Relaxed surfaces of PdAu2 (P-3m1)

Miller indices refer to the conventional cell with roughly a = 2.9 Å, c = 7.0 Å. A slab's termination, or an adsorbate's site, needn't be the most stable one. Unless it was free, the lattice is the bulk crystal's, which may come from another functional.

A (0001) slab (4 Au and 2 Pd atoms), relaxed in RPBE:
6
Lattice="2.9295 0 0 -1.4648 2.537 0 0 0 25.9925" pbc="T T F"
Au 1.465 0.846 7.111
Pd 0 0 9.454
Au 0 1.691 11.77
Au 1.465 0.846 14.223
Pd 0 0 16.538
Au 0 1.691 18.882

A (0001) slab with O added as an adsorbate (28 Au, 1 O and 14 Pd atoms), relaxed in RPBE with the first 21 atoms held:
43
Lattice="-1.4648 7.6111 0 -7.3238 2.537 0 0 0 25.9925" pbc="T T F"
Au -1.465 0.846 5.861
Au -5.859 3.383 5.861
Au -2.93 3.383 5.861
Au -7.324 5.92 5.861
Au -4.394 5.92 5.861
Au -1.465 5.92 5.861
Au -5.859 8.457 5.861
Pd 0 0 8.204
Pd -4.394 2.537 8.204
Pd -1.465 2.537 8.204
Pd -5.859 5.074 8.204
Pd -2.93 5.074 8.204
Pd -7.324 7.611 8.204
Pd -4.394 7.611 8.204
Au -2.93 1.691 10.52
Au -7.324 4.228 10.52
Au -4.394 4.228 10.52
Au -1.465 4.228 10.52
Au -5.859 6.765 10.52
Au -2.93 6.765 10.52
Au -7.324 9.302 10.52
Au -1.465 0.846 12.956
Au -5.853 3.38 12.972
Au -2.93 3.389 12.972
Au -7.322 5.914 12.959
Au -4.4 5.916 12.972
Au -1.47 5.921 12.959
Au -5.855 8.461 12.959
Pd -7.324 7.611 15.25
Pd -0.013 0.007 15.273
Pd -4.376 2.534 15.293
Pd -1.464 2.522 15.273
Pd -5.871 5.06 15.293
Pd -2.936 5.091 15.293
Pd -4.382 7.619 15.273
Au -4.394 4.228 17.605
Au -1.45 4.218 17.567
Au -5.858 6.783 17.567
Au -7.34 9.295 17.567
Au -3.044 1.741 17.675
Au -7.224 4.302 17.675
Au -2.916 6.642 17.675
O -1.465 0.846 18.846

A (0001) slab with O added as an adsorbate (28 Au, 1 O and 14 Pd atoms), relaxed in RPBE with the first 21 atoms held:
43
Lattice="-1.4648 7.6111 0 -7.3238 2.537 0 0 0 25.9925" pbc="T T F"
Au -1.465 0.846 5.861
Au -5.859 3.383 5.861
Au -2.93 3.383 5.861
Au -7.324 5.92 5.861
Au -4.394 5.92 5.861
Au -1.465 5.92 5.861
Au -5.859 8.457 5.861
Pd 0 0 8.204
Pd -4.394 2.537 8.204
Pd -1.465 2.537 8.204
Pd -5.859 5.074 8.204
Pd -2.93 5.074 8.204
Pd -7.324 7.611 8.204
Pd -4.394 7.611 8.204
Au -2.93 1.691 10.52
Au -7.324 4.228 10.52
Au -4.394 4.228 10.52
Au -1.465 4.228 10.52
Au -5.859 6.765 10.52
Au -2.93 6.765 10.52
Au -7.324 9.302 10.52
Au -1.46 0.844 12.967
Au -5.862 3.379 12.967
Au -2.93 3.383 12.968
Au -7.327 5.926 12.956
Au -4.398 5.913 12.956
Au -1.466 5.924 12.967
Au -5.852 8.457 12.956
Pd 0 0 15.304
Pd -4.404 2.518 15.269
Pd -1.443 2.538 15.269
Pd -5.887 5.062 15.27
Pd -2.941 5.092 15.269
Pd -7.32 7.641 15.27
Pd -4.37 7.593 15.27
Au -2.922 1.692 17.562
Au -4.397 4.222 17.562
Au -1.469 4.234 17.562
Au -5.859 6.765 17.551
Au -7.354 4.355 17.737
Au -3.024 6.676 17.737
Au -7.199 9.265 17.737
O 0 0 18.904

A (0001) slab with O2H added as an adsorbate (28 Au, 1 H, 2 O and 14 Pd atoms), relaxed in RPBE with the first 21 atoms held:
45
Lattice="-1.4648 7.6111 0 -7.3238 2.537 0 0 0 25.9925" pbc="T T F"
Au -1.465 0.846 5.861
Au -5.859 3.383 5.861
Au -2.93 3.383 5.861
Au -7.324 5.92 5.861
Au -4.394 5.92 5.861
Au -1.465 5.92 5.861
Au -5.859 8.457 5.861
Pd 0 0 8.204
Pd -4.394 2.537 8.204
Pd -1.465 2.537 8.204
Pd -5.859 5.074 8.204
Pd -2.93 5.074 8.204
Pd -7.324 7.611 8.204
Pd -4.394 7.611 8.204
Au -2.93 1.691 10.52
Au -7.324 4.228 10.52
Au -4.394 4.228 10.52
Au -1.465 4.228 10.52
Au -5.859 6.765 10.52
Au -2.93 6.765 10.52
Au -7.324 9.302 10.52
Au -5.862 8.456 12.947
Au -1.466 0.844 12.968
Au -5.863 3.383 12.969
Au -2.924 3.381 12.964
Au -7.329 5.918 12.967
Au -4.404 5.913 12.964
Au -1.471 5.93 12.966
Pd -0.008 0.031 15.31
Pd -4.397 2.535 15.261
Pd -1.446 2.525 15.3
Pd -5.886 5.058 15.3
Pd -2.935 5.073 15.262
Pd -7.329 7.612 15.26
Pd -4.399 7.609 15.262
Au -2.946 1.689 17.591
Au -4.384 4.213 17.597
Au -1.473 4.248 17.592
Au -2.954 6.744 17.598
Au -5.854 6.775 17.59
Au -7.319 9.282 17.593
Au -7.323 4.217 17.728
O -7.357 4.488 19.893
O -0.42 0.785 20.621
H -6.878 2.976 20.923
